Relaxed surfaces of FeN (P42/mmc)

Miller indices refer to the conventional cell with roughly a = 2.8 Å, c = 5.1 Å. A slab's termination, or an adsorbate's site, needn't be the most stable one. Unless it was free, the lattice is the bulk crystal's, which may come from another functional.

A (113) slab (32 Fe and 32 N atoms, net moment 0.3 μB), relaxed in r2SCAN with the first 26 atoms held:
64
Lattice="8.0105 0 0 2.0026 7.9096 0 0 0 24.5606" pbc="T T F"
N 2.003 2.662 10.326
N 6.008 2.662 10.326
Fe 3.004 4.259 10.652
Fe 7.009 4.259 10.652
N 4.005 5.856 10.978
N 8.011 5.856 10.978
Fe 3.004 7.453 11.303
Fe 7.009 7.453 11.303
N 4.005 1.141 11.629
N 8.011 1.141 11.629
Fe 1.001 2.738 11.955
Fe 5.007 2.738 11.955
N 2.003 4.335 12.28
N 6.008 4.335 12.28
Fe 5.007 5.932 12.606
Fe 9.012 5.932 12.606
N 4.005 7.529 12.932
N 8.011 7.529 12.932
Fe 3.004 1.217 13.257
Fe 7.009 1.217 13.257
N 4.005 2.814 13.583
N 8.011 2.814 13.583
Fe 3.004 4.411 13.908
Fe 7.009 4.411 13.908
N 2.003 6.008 14.234
N 6.008 6.008 14.234
N 1.738 3.867 7.094
N 4.027 6.243 7.389
Fe 8.292 4.725 7.454
N 8.069 6.382 7.465
Fe 3.097 4.826 7.756
N 6.313 1.407 8.144
Fe 3.263 7.688 8.129
N 2.287 1.223 8.213
Fe 7.287 7.857 8.226
Fe 1.261 2.669 8.611
Fe 5.693 3.095 8.559
N 7.564 3.983 8.847
N 4.147 4.124 9.036
Fe 4.782 5.972 9.224
Fe 8.836 6.224 9.313
N 6.05 7.39 9.605
N 2.11 7.553 9.612
Fe 7.218 1.251 9.826
Fe 3.087 1.078 9.927
Fe 3.172 7.464 14.673
Fe 7.237 7.462 14.747
N 6.001 1.269 14.949
N 2.211 1.066 14.971
Fe 0.876 2.377 15.222
Fe 4.755 2.692 15.34
N 4.155 4.557 15.552
N 7.537 4.677 15.705
Fe 9.21 6.011 15.93
Fe 5.691 5.617 16
Fe 7.234 0.854 16.311
Fe 3.376 0.796 16.445
N 2.323 7.364 16.361
N 6.451 7.262 16.458
Fe 3.092 3.843 16.815
N 8.083 2.273 17.044
N 3.935 2.37 17.141
Fe 8.287 3.931 17.075
N 1.722 4.799 17.442

A (113) slab (16 Fe and 16 N atoms, net moment 0.4 μB), relaxed in r2SCAN with the first 12 atoms held:
32
Lattice="4.0053 0 0 2.0026 7.9096 0 0 0 24.2349" pbc="T T F"
N 2.003 2.662 10.326
Fe 3.004 4.259 10.652
N 4.005 5.856 10.978
Fe 3.004 7.453 11.303
N 4.005 1.141 11.629
Fe 1.001 2.738 11.955
N 2.003 4.335 12.28
Fe 5.007 5.932 12.606
N 4.005 7.529 12.932
Fe 3.004 1.217 13.257
N 4.005 2.814 13.583
Fe 3.004 4.411 13.908
N 1.973 4.013 7.207
Fe 3.733 4.531 7.326
N 3.952 6.298 7.564
N 1.179 1.471 8.1
Fe 3.007 7.677 8.257
Fe 1.439 3.057 8.54
N 4.076 4.093 9.137
Fe 4.692 5.929 9.252
N 1.911 7.311 9.688
Fe 2.912 0.979 10.106
N 2.137 6.081 14.106
Fe 3.373 7.417 14.724
N 2.089 1.182 14.937
Fe 0.905 2.656 15.359
Fe 5.41 6.031 15.75
Fe 3.279 0.792 16.31
N 1.324 4.313 16.297
N 2.45 7.355 16.401
Fe 3.236 4.11 16.576
N 3.65 2.435 16.839

A (111) slab (24 Fe and 24 N atoms, net moment 0.6 μB), relaxed in r2SCAN with the first 18 atoms held:
48
Lattice="5.8727 0 0 -2.7316 7.5304 0 0 0 25.3373" pbc="T T F"
N 2.014 0.731 10.802
N 0.649 4.496 10.802
Fe 0.205 1.139 11.269
Fe -1.161 4.905 11.269
N 4.268 1.548 11.736
N 2.902 5.313 11.736
Fe 3.141 0.074 12.202
Fe 1.775 3.839 12.202
N 0.649 2.366 12.669
N -0.717 6.131 12.669
Fe 4.712 2.774 13.135
Fe 3.346 6.539 13.135
N 2.902 3.183 13.602
N 1.536 6.948 13.602
Fe 1.775 1.709 14.068
Fe 0.409 5.474 14.068
N 0.649 0.235 14.535
N -0.717 4 14.535
N 1.881 4.226 7.306
Fe 1.635 2.555 7.891
Fe 0.417 5.239 7.865
N -1.348 5.823 7.884
N -0.046 1.968 8.152
N 3.034 1.655 8.354
Fe 3.274 4.638 8.432
Fe 4.628 0.708 8.625
N 0.812 6.683 8.948
Fe -1.091 7.036 9.271
Fe -0.056 3.224 9.544
N 4.071 3.71 9.913
N 3.005 7.351 9.883
Fe 3.218 2.05 10.23
Fe 1.826 5.915 10.313
Fe 3.384 4.319 15.05
Fe 4.728 0.49 15.114
N 1.627 4.857 15.358
N 2.915 1.027 15.473
Fe 0.533 3.472 15.821
Fe -0.853 7.024 15.947
N 3.721 5.605 16.422
Fe 1.899 6.112 16.748
Fe 2.892 2.383 16.84
N 5.092 0.35 16.983
N 1.18 2.62 17.314
N 0.198 6.111 17.281
Fe -0.466 1.966 17.467
Fe -0.981 4.698 17.48
N 4.139 3.091 17.997

A (101) slab (10 Fe and 10 N atoms, net moment 1.4 μB), relaxed in r2SCAN with the first 6 atoms held:
20
Lattice="2.8321 0 0 0 5.8727 0 0 0 25.3047" pbc="T T F"
N 0 4.268 10.792
N 0 0.649 12.032
Fe 1.416 1.775 12.652
Fe 0 4.712 12.652
N 0 2.902 13.273
N 0 5.155 14.513
N 0 3.365 7.13
Fe 1.416 4.449 7.688
Fe 0 1.699 7.881
N 0 5.693 8.219
N 0 2.015 9.717
Fe 1.416 3.197 10.137
Fe 0 0.16 10.152
Fe 1.416 0.353 15.168
Fe 0 3.391 15.152
N 0 1.536 15.588
N 0 3.73 17.086
Fe 0 1.851 17.424
Fe 1.416 4.974 17.617
N 0 0.185 18.175

A (210) slab (36 Fe and 36 N atoms, net moment 0.8 μB), relaxed in r2SCAN with the first 30 atoms held:
72
Lattice="5.1447 0 0 0 12.6657 0 0 0 25.5391" pbc="T T F"
Fe 2.572 1.9 10.87
N 1.286 5.066 10.87
N 3.858 5.066 10.87
Fe 2.572 8.233 10.87
N 1.286 11.399 10.87
N 3.858 11.399 10.87
Fe 0 3.8 11.503
Fe 0 10.133 11.503
N 1.286 2.533 12.136
N 3.858 2.533 12.136
Fe 2.572 5.7 12.136
N 1.286 8.866 12.136
N 3.858 8.866 12.136
Fe 2.572 12.032 12.136
Fe 0 1.267 12.77
Fe 0 7.599 12.77
N 1.286 0 13.403
N 3.858 0 13.403
Fe 2.572 3.166 13.403
N 1.286 6.333 13.403
N 3.858 6.333 13.403
Fe 2.572 9.499 13.403
Fe 0 5.066 14.036
Fe 0 11.399 14.036
Fe 2.572 0.633 14.669
N 1.286 3.8 14.669
N 3.858 3.8 14.669
Fe 2.572 6.966 14.669
N 1.286 10.133 14.669
N 3.858 10.133 14.669
N 0.211 3.327 7.224
N 3.949 0.186 7.342
N 3.608 6.323 7.381
Fe 4.227 4.776 7.647
Fe 4.162 2.062 7.807
Fe 4.629 11.225 7.914
N 2.954 3.556 8.117
Fe 1.413 2.616 8.254
Fe 3 7.75 8.267
N 3.679 9.701 8.397
N 1.079 10.483 8.379
Fe 2.714 0.236 8.617
Fe 0.158 8.914 9.11
N 1.448 7.594 9.411
N 1.324 1.195 9.482
Fe 2.436 10.652 9.537
N 3.86 1.232 9.711
Fe 2.582 4.403 9.739
N 4.083 7.687 9.848
Fe 0.064 6.211 10
Fe 0.027 12.585 10.097
Fe 5.117 2.614 15.442
Fe 5.081 8.988 15.539
N 1.062 7.512 15.691
N 1.285 1.301 15.828
Fe 2.563 10.795 15.8
Fe 2.709 4.546 16.002
N 3.821 1.338 16.058
N 3.697 7.605 16.128
Fe 4.987 6.285 16.429
Fe 2.431 2.297 16.923
N 1.465 5.498 17.142
N 4.066 4.716 17.16
Fe 2.144 7.449 17.272
Fe 3.731 12.583 17.285
N 2.191 11.643 17.422
Fe 0.515 3.974 17.626
Fe 0.983 0.471 17.732
Fe 0.918 10.423 17.893
N 1.195 2.347 18.198
N 1.537 8.876 18.158
N 4.934 11.871 18.315
